Relaxed structures: Y2Ga2Se

In Y2Ga2Se, one Se atom in 7 was replaced by S, Te or I. All runs used one cell of 35 atoms, in which the atoms and the lattice relaxed.

Y2Ga2Se (R-3m), relaxed in HSE06:
{"group": "R-3m", "cell": {"a": 4.119, "c": 22.774}, "sites": [["Ga", "6c", 0, 0, 0.1798], ["Se", "3a", 0, 0, 0], ["Y", "6c", 0, 0, 0.4095]]}

Y2Ga2Se (R-3m), relaxed in HSEsol:
{"group": "R-3m", "cell": {"a": 4.082, "c": 22.461}, "sites": [["Ga", "6c", 0, 0, 0.1792], ["Se", "3a", 0, 0, 0], ["Y", "6c", 0, 0, 0.4091]]}

S substituting for Se in Y2Ga2Se (R-3m), 1 in 7, relaxed in r2SCAN:
{"group": "R-3", "cell": {"a": 10.856, "c": 22.789}, "sites": [["Ga", "6c", 0, 0, 0.1795], ["Ga", "18f", 0.0457, 0.808, 0.4865], ["Ga", "18f", 0.0476, 0.8093, 0.8465], ["S", "3a", 0, 0, 0], ["Se", "18f", 0.0481, 0.8095, 0.6667], ["Y", "6c", 0, 0, 0.4099], ["Y", "18f", 0.0468, 0.8131, 0.0753], ["Y", "18f", 0.0482, 0.8097, 0.2567]]}

S substituting for Se in Y2Ga2Se (R-3m), 1 in 7, relaxed in PBEsol:
{"group": "R-3", "cell": {"a": 10.809, "c": 22.098}, "sites": [["Ga", "6c", 0, 0, 0.1783], ["Ga", "18f", 0.0454, 0.8079, 0.4876], ["Ga", "18f", 0.0475, 0.8092, 0.8451], ["S", "3a", 0, 0, 0], ["Se", "18f", 0.0481, 0.8095, 0.6667], ["Y", "6c", 0, 0, 0.4082], ["Y", "18f", 0.0467, 0.8138, 0.0734], ["Y", "18f", 0.048, 0.8096, 0.2585]]}

S substituting for Se in Y2Ga2Se (R-3m), 1 in 7, relaxed in HSE06:
{"group": "R-3", "cell": {"a": 10.882, "c": 22.668}, "sites": [["Ga", "6c", 0, 0, 0.1795], ["Ga", "18f", 0.0456, 0.808, 0.4866], ["Ga", "18f", 0.0476, 0.8093, 0.8463], ["S", "3a", 0, 0, 0], ["Se", "18f", 0.0481, 0.8095, 0.6667], ["Y", "6c", 0, 0, 0.4094], ["Y", "18f", 0.0468, 0.8132, 0.0748], ["Y", "18f", 0.0481, 0.8096, 0.2573]]}

S substituting for Se in Y2Ga2Se (R-3m), 1 in 7, relaxed in HSEsol:
{"group": "R-3", "cell": {"a": 10.788, "c": 22.349}, "sites": [["Ga", "6c", 0, 0, 0.1789], ["Ga", "18f", 0.0458, 0.2376, 0.4871], ["Ga", "18f", 0.0476, 0.2383, 0.8457], ["S", "3a", 0, 0, 0], ["Se", "18f", 0.048, 0.2385, 0.6667], ["Y", "6c", 0, 0, 0.409], ["Y", "18f", 0.0468, 0.2336, 0.0745], ["Y", "18f", 0.048, 0.2384, 0.2577]]}

Te substituting for Se in Y2Ga2Se (R-3m), 1 in 7, relaxed in r2SCAN:
{"group": "R-3", "cell": {"a": 10.906, "c": 23.051}, "sites": [["Ga", "6c", 0, 0, 0.1806], ["Ga", "18f", 0.0477, 0.8101, 0.8468], ["Ga", "18f", 0.051, 0.8121, 0.4872], ["Se", "18f", 0.0465, 0.8097, 0.6666], ["Te", "3a", 0, 0, 0], ["Y", "6c", 0, 0, 0.4099], ["Y", "18f", 0.0466, 0.8091, 0.2567], ["Y", "18f", 0.0488, 0.8033, 0.0785]]}

Te substituting for Se in Y2Ga2Se (R-3m), 1 in 7, relaxed in PBEsol:
{"group": "R-3", "cell": {"a": 10.85, "c": 22.4}, "sites": [["Ga", "6c", 0, 0, 0.1795], ["Ga", "18f", 0.0478, 0.2376, 0.8461], ["Ga", "18f", 0.0512, 0.2391, 0.4884], ["Se", "18f", 0.0466, 0.237, 0.6666], ["Te", "3a", 0, 0, 0], ["Y", "6c", 0, 0, 0.4084], ["Y", "18f", 0.0468, 0.2376, 0.2582], ["Y", "18f", 0.0489, 0.2463, 0.077]]}

Te substituting for Se in Y2Ga2Se (R-3m), 1 in 7, relaxed in HSE06:
{"group": "R-3", "cell": {"a": 10.93, "c": 22.935}, "sites": [["Ga", "6c", 0, 0, 0.1804], ["Ga", "18f", 0.0477, 0.8101, 0.8468], ["Ga", "18f", 0.051, 0.812, 0.4873], ["Se", "18f", 0.0466, 0.8097, 0.6666], ["Te", "3a", 0, 0, 0], ["Y", "6c", 0, 0, 0.4095], ["Y", "18f", 0.0467, 0.8093, 0.2571], ["Y", "18f", 0.0489, 0.8033, 0.078]]}

Te substituting for Se in Y2Ga2Se (R-3m), 1 in 7, relaxed in HSEsol:
{"group": "R-3", "cell": {"a": 10.834, "c": 22.617}, "sites": [["Ga", "6c", 0, 0, 0.1798], ["Ga", "18f", 0.0477, 0.2377, 0.8463], ["Ga", "18f", 0.051, 0.239, 0.4878], ["Se", "18f", 0.0466, 0.237, 0.6666], ["Te", "3a", 0, 0, 0], ["Y", "6c", 0, 0, 0.4091], ["Y", "18f", 0.0467, 0.2374, 0.2575], ["Y", "18f", 0.0489, 0.2457, 0.0776]]}

I substituting for Se in Y2Ga2Se (R-3m), 1 in 7, relaxed in r2SCAN:
{"group": "R-3", "cell": {"a": 10.902, "c": 23.134}, "sites": [["Ga", "6c", 0, 0, 0.1808], ["Ga", "18f", 0.0477, 0.8105, 0.8474], ["Ga", "18f", 0.0538, 0.8142, 0.4874], ["I", "3a", 0, 0, 0], ["Se", "18f", 0.0479, 0.8092, 0.6666], ["Y", "6c", 0, 0, 0.41], ["Y", "18f", 0.046, 0.8087, 0.2566], ["Y", "18f", 0.0496, 0.7989, 0.0806]]}

I substituting for Se in Y2Ga2Se (R-3m), 1 in 7, relaxed in PBEsol:
{"group": "R-3", "cell": {"a": 10.84, "c": 22.504}, "sites": [["Ga", "6c", 0, 0, 0.1799], ["Ga", "18f", 0.0477, 0.2373, 0.8468], ["Ga", "18f", 0.0537, 0.2396, 0.4882], ["I", "3a", 0, 0, 0], ["Se", "18f", 0.0475, 0.2383, 0.6666], ["Y", "6c", 0, 0, 0.4086], ["Y", "18f", 0.0465, 0.2376, 0.258], ["Y", "18f", 0.0495, 0.2506, 0.079]]}

I substituting for Se in Y2Ga2Se (R-3m), 1 in 7, relaxed in HSE06:
{"group": "R-3", "cell": {"a": 10.923, "c": 23.029}, "sites": [["Ga", "6c", 0, 0, 0.1807], ["Ga", "18f", 0.0477, 0.8104, 0.8474], ["Ga", "18f", 0.0538, 0.8142, 0.4875], ["I", "3a", 0, 0, 0], ["Se", "18f", 0.0479, 0.8092, 0.6665], ["Y", "6c", 0, 0, 0.4095], ["Y", "18f", 0.0461, 0.8088, 0.257], ["Y", "18f", 0.0496, 0.7988, 0.0802]]}

I substituting for Se in Y2Ga2Se (R-3m), 1 in 7, relaxed in HSEsol:
{"group": "R-3", "cell": {"a": 10.826, "c": 22.705}, "sites": [["Ga", "6c", 0, 0, 0.1801], ["Ga", "18f", 0.0477, 0.8103, 0.8469], ["Ga", "18f", 0.0534, 0.8139, 0.4879], ["I", "3a", 0, 0, 0], ["Se", "18f", 0.0478, 0.8093, 0.6666], ["Y", "6c", 0, 0, 0.4091], ["Y", "18f", 0.0464, 0.8089, 0.2574], ["Y", "18f", 0.0494, 0.7991, 0.0797]]}
